Relaxed point defects in NbPdAs8 (P-31c)

Each is one defect in a periodic cell, named by the atoms that it adds and removes. Nearby atoms may have rearranged, and its site needn't be the most stable one. Unless it was free, the lattice is the bulk crystal's, which may come from another functional.

One Nb vacancy (As48Nb5Pd6, net moment 3.7 μB), relaxed in r2SCAN+rVV10:
59
Lattice="6.7849 0 -9.5901 -3.3925 5.8759 -9.5901 0 0 28.7704" pbc="T T T"
As 1.35 5.661 -12.915
As 2.185 4.215 -11.061
As -1.35 5.661 -11.061
As 3.381 1.978 -9.271
As 4.259 3.99 -8.129
Nb 0 3.917 -7.186
As 5.585 1.694 -6.256
As 2.579 3.989 -6.279
As 3.404 1.939 -5.115
As 0 3.917 -4.485
As 0.828 1.885 -3.32
As -2.174 4.216 -3.32
As 1.346 5.651 -3.32
Nb 3.392 1.968 -2.398
As -0.822 1.905 -1.464
As 2.154 4.212 -1.464
As -1.332 5.635 -1.464
As 0 3.917 -0.214
Pd 0.003 0.007 0.001
Pd -3.388 5.87 0.001
As 3.381 1.939 0.32
As 4.752 0.215 1.474
As 1.2 1.694 1.461
As 4.206 3.989 1.484
As 2.041 0.239 3.311
As 5.582 1.653 3.321
As 2.526 3.99 3.334
As 3.404 1.978 4.475
Pd -0.003 0.007 4.795
Pd 3.388 5.87 4.795
As 0 3.917 5.009
As 0.822 1.905 6.259
As -2.154 4.212 6.259
As 1.332 5.635 6.259
Nb 3.385 1.954 7.193
As -0.828 1.885 8.116
As 2.174 4.216 8.116
As -1.346 5.651 8.116
As 0 3.917 9.28
Pd 6.777 0 9.591
As 3.415 1.959 9.91
As 4.718 0.192 11.051
As 1.227 1.648 11.075
As 4.222 4.008 11.064
Nb 0 3.917 11.981
As 2.067 0.192 12.924
As 5.558 1.648 12.901
As 2.563 4.008 12.911
As 3.37 1.959 14.066
Pd 0.008 0 14.385
As 0 3.917 14.694
As 0.835 1.876 15.856
As -2.185 4.215 15.856
Nb 3.4 1.954 16.783
As -0.835 1.876 17.71
As 0 3.917 18.872
As 4.744 0.239 20.665
As 1.203 1.653 20.654
As 2.033 0.215 22.501
